Relaxed point defects in Cu2Al2Se3S (C2)

Each is one defect in a periodic cell, named by the atoms that it adds and removes. Nearby atoms may have rearranged, and its site needn't be the most stable one. Unless it was free, the lattice is the bulk crystal's, which may come from another functional.

As in place of one Se atom (Al32AsCu32S16Se47, charge -1), relaxed in r2SCAN:
128
Lattice="-14.6496 0 4.9304 -9.7205 -11.0376 -4.9378 9.7205 -11.0376 4.9378" pbc="T T T"
Cu -11.519 -11.021 -4.205
Se -7.297 -9.75 -3.689
S -4.865 -12.436 -2.467
S -10.943 -9.684 -2.452
S -4.867 -6.914 -2.467
Al -6.66 -11.149 -1.886
Al -12.732 -8.408 -1.894
Al -6.681 -5.646 -1.874
Se -2.447 -15.264 -1.237
Se -8.518 -12.517 -1.236
Se -14.613 -9.752 -1.242
Se -8.512 -7.014 -1.223
Cu -4.289 -13.799 -0.732
Cu -10.373 -11.046 -0.724
Cu -4.286 -8.282 -0.731
Se -6.093 -15.283 0
Se -12.185 -12.519 -0.01
Se -18.279 -9.763 -0.006
Se -6.09 -9.765 -0.002
Se -12.187 -7.003 -0.013
Se -6.09 -4.242 -0.006
Se -0.001 -1.474 -0.001
Cu -7.89 -19.326 0.732
Cu -13.997 -16.571 0.74
Cu -1.761 -16.603 0.727
Cu -20.074 -13.801 0.724
Cu -7.888 -13.804 0.732
Cu -1.793 -11.05 0.73
Cu -13.983 -11.044 0.726
Cu -20.086 -8.288 0.728
Cu -7.883 -8.286 0.735
Cu -13.979 -5.525 0.728
Cu -1.798 -5.525 0.732
Cu -7.889 -2.767 0.728
Se -3.674 -18.025 1.233
Se -9.759 -15.266 1.231
Se -15.847 -12.513 1.233
Se -3.665 -12.514 1.234
Se -9.755 -9.75 1.237
Se 2.427 -9.753 1.237
Se -15.854 -6.99 1.231
Se -3.666 -6.993 1.237
Se -9.761 -4.233 1.229
Se 2.426 -4.23 1.236
Se -3.664 -1.468 1.232
Al 0.53 -19.373 1.79
Al -5.53 -16.688 1.871
Al -11.636 -13.919 1.861
Al 0.559 -13.943 1.866
Al -17.72 -11.167 1.859
Al -5.53 -11.16 1.863
Al -11.627 -8.396 1.855
Al 0.561 -8.402 1.871
Al -17.728 -5.639 1.862
Al -5.536 -5.636 1.865
Al -11.622 -2.875 1.866
Al 0.558 -2.873 1.866
Al -5.534 -0.12 1.868
S -7.326 -17.959 2.468
S -13.411 -15.192 2.461
S -1.243 -15.197 2.471
S -7.327 -12.435 2.468
S 4.861 -12.435 2.473
S -13.419 -9.678 2.466
S -1.235 -9.678 2.468
S -7.327 -6.913 2.467
S 4.863 -6.914 2.471
S -13.419 -4.155 2.466
S -1.235 -4.156 2.469
S -7.328 -1.399 2.467
Al -15.187 -19.37 3.14
Al -9.125 -16.689 3.058
Al -15.216 -13.94 3.062
Al -3.016 -13.92 3.068
Al -9.124 -11.159 3.067
Al 3.063 -11.167 3.07
Al -15.216 -8.402 3.058
Al -3.028 -8.396 3.074
Al -9.119 -5.635 3.062
Al 3.072 -5.639 3.066
Al -15.212 -2.872 3.062
Al -3.033 -2.877 3.062
Al -9.124 -0.119 3.061
Se -10.979 -18.025 3.697
Se -4.892 -15.27 3.698
Se -10.987 -12.517 3.695
Se 1.193 -12.517 3.696
Se -17.08 -9.757 3.692
Se -4.897 -9.754 3.694
Se -10.987 -6.996 3.693
Se 1.201 -6.994 3.699
Se -17.078 -4.234 3.694
Se -4.892 -4.237 3.699
Se -10.99 -1.471 3.698
Cu -6.75 -19.325 4.205
Cu -12.879 -16.592 4.209
Cu -0.641 -16.571 4.195
Cu -6.749 -13.803 4.204
Cu 5.436 -13.801 4.211
Cu -12.845 -11.049 4.205
Cu -0.655 -11.042 4.21
Cu -6.754 -8.284 4.2
Cu 5.447 -8.288 4.207
Cu -12.84 -5.523 4.203
Cu -0.659 -5.524 4.208
Cu -6.749 -2.766 4.206
As -14.645 -17.945 4.928
Se -8.557 -15.282 4.926
Se -14.65 -12.531 4.928
Se -2.467 -12.516 4.936
Se -8.56 -9.764 4.93
Se 3.626 -9.763 4.933
Se -14.65 -7.005 4.928
Se -2.464 -7.002 4.94
Se -8.561 -4.241 4.93
Cu -10.347 -13.798 5.668
Cu -4.264 -11.045 5.661
Cu -10.352 -8.283 5.667
Se -12.204 -15.259 6.166
Se -6.134 -12.513 6.166
Se -0.043 -9.746 6.173
Se -6.139 -7.008 6.152
Al -7.995 -11.149 6.816
Al -1.926 -8.407 6.826
Al -7.974 -5.645 6.8
S -3.714 -9.683 7.389
Se -7.356 -9.754 8.622
Cu -3.119 -11.019 9.142

As in place of one Se atom (Al32AsCu32S16Se47, atomic moments summing to 0.7 μB), relaxed in r2SCAN:
128
Lattice="-14.6496 0 4.9304 -9.7205 -11.0376 -4.9378 9.7205 -11.0376 4.9378" pbc="T T T"
Cu -11.52 -11.04 -4.21
Se -7.294 -9.759 -3.693
Al -9.174 -8.377 -3.095
S -4.859 -12.444 -2.467
S -10.944 -9.698 -2.458
S -4.866 -6.92 -2.47
Al -6.657 -11.162 -1.877
Al -12.722 -8.416 -1.877
Al -6.667 -5.659 -1.853
Se -8.517 -12.525 -1.235
Se -14.61 -9.745 -1.248
Se -8.511 -7.016 -1.212
Se -2.43 -4.239 -1.235
Cu -4.288 -13.806 -0.727
Cu -10.367 -11.053 -0.721
Cu -4.288 -8.285 -0.731
As 0 -17.98 0.001
Se -6.091 -15.29 -0.002
Se -12.186 -12.518 -0.014
Se -18.279 -9.756 -0.011
Se -6.091 -9.769 -0.004
Se -12.177 -7.005 -0.011
Se -6.091 -4.242 -0.002
Se -0.001 -1.483 -0.002
Cu -7.89 -19.324 0.73
Cu -14.003 -16.574 0.732
Cu -1.739 -16.562 0.707
Cu -20.075 -13.806 0.726
Cu -7.888 -13.815 0.732
Cu -13.98 -11.039 0.722
Cu -1.8 -11.045 0.731
Cu -20.082 -8.292 0.726
Cu -7.882 -8.298 0.744
Cu -13.975 -5.534 0.727
Cu -1.798 -5.529 0.734
Cu -7.888 -2.767 0.733
Se -3.629 -18.028 1.223
Se -9.761 -15.278 1.231
Se -15.852 -12.502 1.222
Se -3.665 -12.516 1.235
Se -9.755 -9.758 1.238
Se 2.427 -9.751 1.236
Se -15.851 -6.994 1.229
Se -3.67 -6.994 1.233
Se -9.76 -4.232 1.226
Se 2.426 -4.235 1.234
Se -3.667 -1.473 1.229
Se 2.423 -15.264 1.257
Al -5.523 -16.684 1.866
Al -11.622 -13.911 1.851
Al 0.552 -13.907 1.874
Al -17.723 -11.156 1.86
Al -5.535 -11.165 1.863
Al -11.622 -8.401 1.863
Al 0.556 -8.402 1.869
Al -17.72 -5.646 1.867
Al -5.536 -5.64 1.869
Al -11.626 -2.882 1.868
Al 0.557 -2.882 1.867
Al -5.531 -0.121 1.866
S -13.424 -15.18 2.445
S -7.328 -17.958 2.466
S -1.242 -15.182 2.482
S -7.328 -12.445 2.467
S 4.854 -12.444 2.469
S -13.417 -9.679 2.464
S -1.238 -9.679 2.47
S -7.327 -6.916 2.466
S 4.861 -6.92 2.473
S -13.42 -4.163 2.464
S -1.236 -4.163 2.471
S -7.328 -1.396 2.467
Al -9.134 -16.686 3.063
Al -15.218 -13.905 3.053
Al -3.035 -13.909 3.078
Al -9.121 -11.165 3.065
Al 3.066 -11.157 3.067
Al -15.212 -8.402 3.059
Al -3.035 -8.401 3.065
Al -9.12 -5.639 3.058
Al 3.065 -5.645 3.062
Al -15.213 -2.882 3.063
Al -3.031 -2.882 3.058
Al -9.125 -0.121 3.063
Se -11.027 -18.035 3.705
Se -17.084 -15.264 3.675
Se -4.894 -15.28 3.7
Se -10.99 -12.521 3.695
Se 1.197 -12.508 3.706
Se -17.08 -9.755 3.693
Se -4.899 -9.76 3.692
Se -10.983 -6.997 3.696
Se 1.198 -6.997 3.7
Se -4.894 -4.234 3.701
Se -10.988 -1.477 3.699
Cu -6.748 -19.322 4.204
Cu -12.899 -16.553 4.222
Cu -0.637 -16.571 4.198
Cu -6.752 -13.812 4.204
Cu 5.437 -13.805 4.209
Cu -12.839 -11.043 4.203
Cu -0.658 -11.039 4.213
Cu -6.757 -8.295 4.19
Cu 5.443 -8.291 4.209
Cu -12.84 -5.528 4.202
Cu -0.663 -5.533 4.208
Cu -6.752 -2.766 4.202
Se -8.561 -15.291 4.928
Se -14.651 -12.518 4.927
Se -2.466 -12.517 4.939
Se -8.56 -9.769 4.93
Se 3.629 -9.757 4.935
Se -14.65 -7.004 4.928
Se -2.474 -7.006 4.936
Se -8.561 -4.243 4.927
Cu -10.355 -13.812 5.662
Cu -4.273 -11.055 5.654
Cu -10.35 -8.286 5.666
Se -6.142 -7.012 6.141
Se -6.137 -12.52 6.166
Se -0.04 -9.742 6.175
Al -7.997 -11.158 6.808
Al -1.932 -8.419 6.803
Al -7.988 -5.656 6.784
S -3.706 -9.703 7.388
Al -5.468 -8.374 8.019
Se -7.352 -9.755 8.624
Cu -3.118 -11.039 9.146

Hg in place of one Al atom (Al11Cu12HgS6Se18, charge -1), loosely relaxed in r2SCAN:
48
Lattice="3.6279 -8.2782 4.936 3.6279 8.2782 4.936 -4.9292 0 9.8682" pbc="T T T"
Se 1.167 -1.408 3.679
Se 1.253 4.173 3.906
Cu -0.738 -0.011 4.269
Se 3.593 1.251 4.937
Cu 1.773 -2.72 5.624
Cu 1.861 2.771 5.744
Se -0.027 1.293 6.181
Hg 4.196 -5.643 6.809
Al 4.192 -0.134 6.794
Al 4.192 5.444 6.802
S 2.394 -1.408 7.389
S 2.184 -7.077 7.455
S 2.429 4.155 7.46
Al 0.549 -5.699 8.023
Al 0.618 -0.126 7.996
Al 0.598 5.391 8.02
Se -1.234 -1.495 8.615
Se 4.86 1.271 8.61
Se -1.248 4.019 8.645
Cu 2.939 -2.734 9.147
Cu -3.069 0.006 9.101
Cu 3.038 2.759 9.145
Se 1.25 1.261 9.846
Se 1.159 -4.268 9.861
Se 1.123 6.768 9.908
Cu -0.628 -2.781 10.588
Cu 5.402 -0.061 10.57
Cu -0.523 2.751 10.592
Se -2.28 1.194 11.023
Se 3.55 -1.501 11.135
Se 3.597 4.034 11.131
Al 1.726 -5.642 11.739
Al 1.717 -0.119 11.75
Al 1.724 5.367 11.746
S -0.074 -6.904 12.326
S -0.046 -1.42 12.32
S -0.084 4.134 12.34
Al -1.867 -5.594 12.899
Al -1.84 -0.134 12.897
Al -1.864 5.425 12.989
Se 2.272 1.285 13.6
Cu 0.532 -2.767 14.043
Cu 0.42 2.761 14.075
Se -1.376 -4.091 14.629
Se -1.258 6.86 14.81
Cu 2.961 -0.005 15.546
Se 1.119 -1.499 16.046
Se 1.094 4.065 15.991

Hg in place of one Al atom (Al11Cu12HgS6Se18, charge +1, atomic moments summing to 1.7 μB), loosely relaxed in r2SCAN:
48
Lattice="3.6279 -8.2782 4.936 3.6279 8.2782 4.936 -4.9292 0 9.8682" pbc="T T T"
Se 1.171 -1.405 3.677
Se 1.255 4.168 3.912
Cu -0.738 -0.016 4.264
Se 3.603 1.275 4.94
Cu 1.788 -2.705 5.61
Cu 1.86 2.765 5.751
Se -0.03 1.293 6.18
Hg 4.217 -5.623 6.81
Al 4.189 -0.125 6.797
Al 4.2 5.431 6.798
S 2.208 -7.082 7.448
S 2.399 -1.421 7.4
S 2.422 4.156 7.461
Al 0.554 -5.69 8.011
Al 0.604 -0.135 7.993
Al 0.601 5.409 8.022
Se -1.246 -1.51 8.625
Se 4.84 1.274 8.626
Se -1.262 4.04 8.643
Cu -3.076 -0.015 9.118
Cu 2.939 -2.763 9.163
Cu 3.009 2.755 9.152
Se 1.231 1.263 9.85
Se 1.162 -4.27 9.86
Se 1.121 6.789 9.913
Cu -0.61 -2.789 10.584
Cu 5.41 -0.061 10.581
Cu -0.539 2.735 10.552
Se -2.285 1.187 11.009
Se 3.56 -1.491 11.12
Se 3.604 4.044 11.115
Al 1.719 -5.643 11.744
Al 1.718 5.365 11.743
Al 1.722 -0.108 11.763
S -0.074 -6.913 12.343
S -0.042 -1.424 12.319
S -0.091 4.113 12.323
Al -1.88 -5.605 12.894
Al -1.82 -0.125 12.917
Al -1.856 5.427 12.968
Se 2.288 1.293 13.606
Cu 0.51 -2.771 14.053
Cu 0.436 2.766 14.069
Se -1.38 -4.084 14.634
Se -1.267 6.856 14.808
Cu 2.956 -0.002 15.552
Se 1.117 -1.491 16.036
Se 1.109 4.063 15.993

Hg in place of one Al atom (Al11Cu12HgS6Se18, charge +3), loosely relaxed in r2SCAN:
48
Lattice="3.6279 -8.2782 4.936 3.6279 8.2782 4.936 -4.9292 0 9.8682" pbc="T T T"
Se 1.171 -1.403 3.701
Se 1.243 4.165 3.909
Cu -0.736 -0.025 4.27
Se 3.614 1.292 4.944
Cu 1.802 -2.721 5.615
Cu 1.863 2.766 5.737
Se -0.023 1.298 6.165
Hg 4.213 -5.652 6.824
Al 4.192 -0.116 6.805
Al 4.21 5.439 6.801
S 2.401 -1.426 7.4
S 2.421 4.159 7.45
S 2.209 -7.104 7.451
Al 0.551 -5.678 8
Al 0.596 -0.133 7.985
Al 0.597 5.418 8.014
Se -1.252 -1.515 8.636
Se 4.824 1.28 8.644
Se -1.278 4.047 8.646
Cu -3.075 -0.018 9.123
Cu 2.981 2.751 9.146
Cu 2.943 -2.77 9.165
Se 1.165 -4.262 9.855
Se 1.21 1.273 9.851
Se 1.118 6.801 9.912
Cu -0.553 2.736 10.538
Cu -0.598 -2.792 10.577
Cu 5.418 -0.062 10.577
Se -2.283 1.18 10.999
Se 3.567 -1.48 11.098
Se 3.608 4.045 11.091
Al 1.717 -5.643 11.744
Al 1.715 5.366 11.743
Al 1.718 -0.101 11.763
S -0.074 -6.926 12.344
S -0.039 -1.433 12.32
S -0.095 4.097 12.321
Al -1.88 -5.613 12.902
Al -1.81 -0.123 12.931
Al -1.851 5.434 12.961
Se 2.286 1.294 13.615
Cu 0.497 -2.772 14.066
Cu 0.447 2.772 14.08
Se -1.367 -4.087 14.659
Se -1.265 6.866 14.808
Cu 2.957 -0.007 15.543
Se 1.122 -1.486 16.028
Se 1.127 4.065 15.998

Hg in place of one Al atom (Al11Cu12HgS6Se18, atomic moments summing to 0.9 μB), loosely relaxed in r2SCAN:
48
Lattice="3.6279 -8.2782 4.936 3.6279 8.2782 4.936 -4.9292 0 9.8682" pbc="T T T"
Se 1.169 -1.404 3.669
Se 1.252 4.169 3.908
Cu -0.739 -0.011 4.273
Se 3.593 1.256 4.934
Cu 1.769 -2.708 5.612
Cu 1.857 2.765 5.746
Se -0.028 1.288 6.191
Hg 4.215 -5.622 6.801
Al 4.18 -0.13 6.794
Al 4.193 5.43 6.797
S 2.209 -7.082 7.448
S 2.39 -1.421 7.397
S 2.417 4.154 7.46
Al 0.561 -5.702 8.018
Al 0.599 -0.145 7.999
Al 0.595 5.405 8.025
Se -1.251 -1.515 8.62
Se 4.841 1.273 8.618
Se -1.262 4.03 8.643
Cu -3.083 -0.013 9.11
Cu 3.011 2.753 9.147
Cu 2.931 -2.757 9.156
Se 1.231 1.258 9.849
Se 1.157 -4.271 9.864
Se 1.12 6.78 9.912
Cu -0.632 -2.794 10.59
Cu 5.403 -0.066 10.576
Cu -0.539 2.734 10.567
Se -2.288 1.179 11.012
Se 3.554 -1.497 11.125
Se 3.596 4.032 11.124
Al 1.716 -5.649 11.742
Al 1.714 5.36 11.742
Al 1.72 -0.115 11.76
S -0.083 -6.907 12.34
S -0.037 -1.43 12.314
S -0.098 4.122 12.33
Al -1.881 -5.599 12.898
Al -1.822 -0.14 12.902
Al -1.87 5.43 12.973
Se 2.286 1.286 13.599
Cu 0.52 -2.768 14.051
Cu 0.427 2.754 14.061
Se -1.382 -4.081 14.631
Se -1.267 6.852 14.808
Cu 2.957 -0.001 15.552
Se 1.11 -1.489 16.041
Se 1.091 4.053 15.986

Hg in place of one Al atom (Al11Cu12HgS6Se18, charge +2, atomic moments summing to 0.8 μB), loosely relaxed in r2SCAN:
48
Lattice="3.6279 -8.2782 4.936 3.6279 8.2782 4.936 -4.9292 0 9.8682" pbc="T T T"
Se 1.165 -1.395 3.676
Se 1.243 4.168 3.908
Cu -0.742 -0.005 4.262
Se 3.6 1.293 4.934
Cu 1.784 -2.697 5.605
Cu 1.857 2.768 5.745
Se -0.033 1.298 6.181
Hg 4.224 -5.616 6.807
Al 4.177 -0.109 6.798
Al 4.197 5.432 6.797
S 2.21 -7.078 7.443
S 2.393 -1.419 7.401
S 2.412 4.159 7.459
Al 0.554 -5.673 8.007
Al 0.591 -0.133 7.994
Al 0.598 5.424 8.026
Se -1.259 -1.51 8.632
Se 4.827 1.283 8.635
Se -1.275 4.055 8.644
Cu -3.089 -0.018 9.122
Cu 2.932 -2.762 9.166
Cu 2.993 2.758 9.152
Se 1.161 -4.257 9.861
Se 1.216 1.278 9.852
Se 1.119 6.81 9.917
Cu -0.553 2.74 10.54
Cu -0.612 -2.785 10.582
Cu 5.409 -0.059 10.584
Se -2.29 1.189 10.995
Se 3.562 -1.482 11.114
Se 3.601 4.054 11.106
Al 1.711 -5.637 11.746
Al 1.709 5.37 11.743
Al 1.717 -0.096 11.766
S -0.082 -6.912 12.348
S -0.044 -1.423 12.318
S -0.101 4.109 12.319
Al -1.888 -5.6 12.895
Al -1.82 -0.118 12.917
Al -1.864 5.435 12.957
Se 2.291 1.303 13.608
Cu 0.497 -2.763 14.062
Cu 0.44 2.771 14.067
Se -1.384 -4.074 14.642
Se -1.276 6.858 14.805
Cu 2.951 0.003 15.549
Se 1.109 -1.474 16.031
Se 1.111 4.067 15.991

Si in place of one S atom (Al12Cu12S5Se18Si, charge +2), relaxed in r2SCAN:
48
Lattice="3.6279 -8.2782 4.936 3.6279 8.2782 4.936 -4.9292 0 9.8682" pbc="T T T"
Cu 0.274 0.278 2.359
Se 1.238 -1.555 3.717
Se 3.622 -4.266 4.987
Se 3.53 1.298 4.985
Cu 1.724 2.793 5.656
Cu 1.801 -2.855 5.781
Se -0.203 1.332 5.964
Al 4.29 -5.647 6.816
Al 4.185 -0.068 6.846
Al 4.212 5.3 6.834
S 2.382 -1.366 7.379
S 2.363 4.09 7.421
Al 0.559 -0.13 7.892
Al 0.602 5.423 7.971
Al 0.43 -5.771 8.334
Se 4.785 -4.176 8.639
Se -1.274 -1.451 8.607
Si 2.233 -7.538 8.726
Se 4.828 1.306 8.723
Se -1.264 4.09 8.666
Cu -3.102 0.041 9.111
Cu 2.945 -2.666 9.157
Cu 2.95 2.796 9.202
Se 1.127 1.275 9.778
Se 1.208 6.925 9.797
Se 1.12 -4.107 9.912
Cu 5.54 -0.129 10.533
Cu -0.726 -2.716 10.609
Cu -0.568 2.769 10.57
Se 3.61 -1.393 11.126
Se -2.415 1.21 11.134
Se 3.635 3.907 11.243
Al 1.661 -0.094 11.701
Al 1.807 5.385 11.741
Al 1.647 -5.52 11.755
S -0.074 -6.894 12.335
S -0.046 -1.451 12.348
S -0.079 4.187 12.272
Al -1.884 5.429 12.913
Al -1.869 -5.645 12.962
Al -1.79 -0.194 13.018
Se 2.08 1.273 13.616
Cu 0.475 -2.749 14.144
Cu 0.305 2.839 14.059
Se -1.204 6.755 14.841
Cu 2.976 0.035 15.513
Se 1.131 3.993 16.031
Se 1.114 -1.422 16.059

Si in place of one S atom (Al12Cu12S5Se18Si, charge -1, atomic moments summing to 0.5 μB), relaxed in r2SCAN:
48
Lattice="3.6279 -8.2782 4.936 3.6279 8.2782 4.936 -4.9292 0 9.8682" pbc="T T T"
Se 1.267 -1.521 3.7
Se 1.221 4.088 3.688
Cu -0.655 -0.156 4.235
Se 3.567 1.281 4.964
Cu 1.873 -2.8 5.676
Cu 1.784 2.804 5.661
Se -0.059 1.278 6.131
Al 4.178 -5.672 6.81
Al 4.188 -0.108 6.818
Al 4.197 5.408 6.795
Si 2.398 -7.1 7.399
S 2.397 -1.394 7.4
S 2.398 4.142 7.4
Al 0.619 -5.673 7.996
Al 0.607 -0.106 7.984
Al 0.598 5.407 8.005
Se -1.259 -1.452 8.63
Se -1.247 4.03 8.623
Se 4.853 1.275 8.672
Cu 2.928 -2.8 9.122
Cu 3.016 2.807 9.14
Cu -3.084 0.059 9.163
Se 1.229 1.282 9.838
Se 1.098 -4.209 9.887
Se 1.095 6.779 9.906
Cu -0.673 -2.736 10.626
Cu 5.456 -0.156 10.569
Cu -0.543 2.763 10.567
Se 3.529 -1.524 11.101
Se -2.399 1.332 11.096
Se 3.58 4.088 11.114
Al 1.71 -5.62 11.705
Al 1.716 5.397 11.748
Al 1.727 -0.091 11.751
S -0.067 -6.905 12.335
S -0.066 -1.365 12.335
S -0.065 4.111 12.333
Al -1.859 -0.09 12.918
Al -1.846 5.396 12.919
Al -1.846 -5.621 12.966
Se 2.265 1.332 13.575
Cu 0.542 -2.737 14.044
Cu 0.411 2.766 14.103
Se -1.232 -4.211 14.784
Se -1.228 6.778 14.764
Cu 2.951 0.057 15.508
Se 1.124 -1.453 16.04
Se 1.115 4.031 16.049

Si in place of one S atom (Al32Cu32S15Se48Si, charge -2), relaxed in r2SCAN:
128
Lattice="-14.6496 0 4.9304 -9.7205 -11.0376 -4.9378 9.7205 -11.0376 4.9378" pbc="T T T"
Al -9.273 -8.491 -3.042
S -4.857 -12.439 -2.462
Si -10.942 -9.974 -2.462
S -4.852 -6.897 -2.456
Al -6.667 -11.139 -1.908
Al -12.634 -8.507 -1.914
Al -6.666 -5.637 -1.856
Se -8.496 -6.984 -1.262
Se -2.43 -15.28 -1.233
Se -8.452 -12.563 -1.216
Se -14.677 -9.71 -1.231
Cu -4.275 -13.804 -0.729
Cu -4.282 -8.28 -0.726
Cu -10.325 -11.098 -0.636
Se -6.093 -15.271 -0.008
Se -12.202 -12.539 0.037
Se -0.003 -12.522 0
Se -18.277 -9.768 -0.008
Se -6.095 -9.755 -0.015
Se -12.223 -6.982 -0.01
Se -6.091 -4.234 -0.001
Cu -1.852 -0.053 0.65
Cu -7.889 -19.319 0.727
Cu -13.997 -16.566 0.732
Cu -1.792 -16.605 0.736
Cu -20.078 -13.801 0.729
Cu -13.996 -11.017 0.689
Cu -1.799 -11.04 0.729
Cu -20.035 -8.258 0.734
Cu -7.894 -8.26 0.705
Cu -13.982 -5.532 0.719
Cu -1.795 -5.505 0.737
Cu -7.898 -2.771 0.731
Cu -7.872 -13.815 0.766
Se -9.769 -15.257 1.24
Se 2.439 -15.257 1.241
Se -15.851 -12.509 1.234
Se -3.669 -12.508 1.242
Se -21.879 -9.701 1.221
Se 2.422 -9.749 1.24
Se -15.866 -6.981 1.229
Se -3.666 -6.979 1.24
Se -9.76 -4.24 1.225
Se 2.412 -4.224 1.231
Se -3.739 -1.52 1.217
Se -3.687 -18.018 1.255
Se -9.74 -9.738 1.266
Al -5.522 -16.675 1.848
Al -11.63 -8.382 1.814
Al -11.661 -13.933 1.874
Al 0.555 -13.93 1.868
Al -17.725 -11.165 1.857
Al -5.545 -11.151 1.852
Al 0.558 -8.389 1.865
Al -17.72 -5.627 1.869
Al -5.542 -5.627 1.871
Al -11.622 -2.891 1.864
Al 0.553 -2.838 1.863
Al -5.53 -0.103 1.905
S -13.405 -4.185 2.447
S -7.334 -17.936 2.454
S -13.439 -15.215 2.482
S -1.235 -15.207 2.467
S -7.329 -12.425 2.483
S -13.418 -9.675 2.454
S -1.234 -9.672 2.47
S -7.325 -6.918 2.468
S 4.852 -6.913 2.465
S -1.237 -4.132 2.469
S -7.339 -1.402 2.463
Al -15.205 -8.395 3.046
Al -9.116 -16.665 3.057
Al -15.224 -13.923 3.061
Al -3.025 -13.931 3.065
Al -9.128 -11.136 3.071
Al 3.075 -11.149 3.08
Al -3.029 -8.39 3.067
Al -9.122 -5.642 3.059
Al 3.069 -5.622 3.058
Al -15.172 -2.89 3.058
Al -3.03 -2.845 3.07
Al -9.122 -0.129 3.07
Se -10.969 -18.023 3.695
Se -4.904 -15.265 3.692
Se -10.989 -12.511 3.69
Se 1.203 -12.512 3.692
Se -4.889 -9.755 3.694
Se -17.072 -9.749 3.683
Se -10.98 -7.004 3.683
Se 1.199 -6.981 3.694
Se -17.065 -4.221 3.687
Se -4.887 -4.234 3.702
Se -10.995 -1.477 3.691
Cu -6.783 -19.293 4.198
Cu -12.826 -16.561 4.211
Cu -0.658 -16.606 4.2
Cu -6.743 -13.79 4.215
Cu 5.425 -13.812 4.176
Cu -12.843 -11.037 4.197
Cu -0.652 -11.041 4.212
Cu -6.746 -8.279 4.208
Cu 5.441 -8.252 4.233
Cu -12.823 -5.528 4.202
Cu -0.656 -5.503 4.202
Cu -6.747 -2.763 4.203
Se -14.61 -18.012 4.918
Se -8.556 -15.271 4.931
Se -2.463 -12.523 4.931
Se -8.556 -9.752 4.932
Se 3.629 -9.755 4.946
Se -14.654 -6.995 4.924
Se -2.462 -6.994 4.937
Se -8.561 -4.241 4.928
Se -14.644 -1.485 4.894
Cu -10.352 -13.79 5.659
Cu -4.258 -11.04 5.674
Cu -10.354 -8.279 5.659
Se -6.128 -12.507 6.179
Se -0.045 -9.746 6.18
Se -6.139 -6.996 6.176
Al -7.991 -11.136 6.797
Al -1.915 -8.396 6.815
Al -8.001 -5.639 6.799
S -9.789 -12.423 7.39
S -3.702 -9.673 7.412
Al -5.493 -8.381 8.04
Se -7.38 -9.735 8.602
Cu -3.107 -11.011 9.182
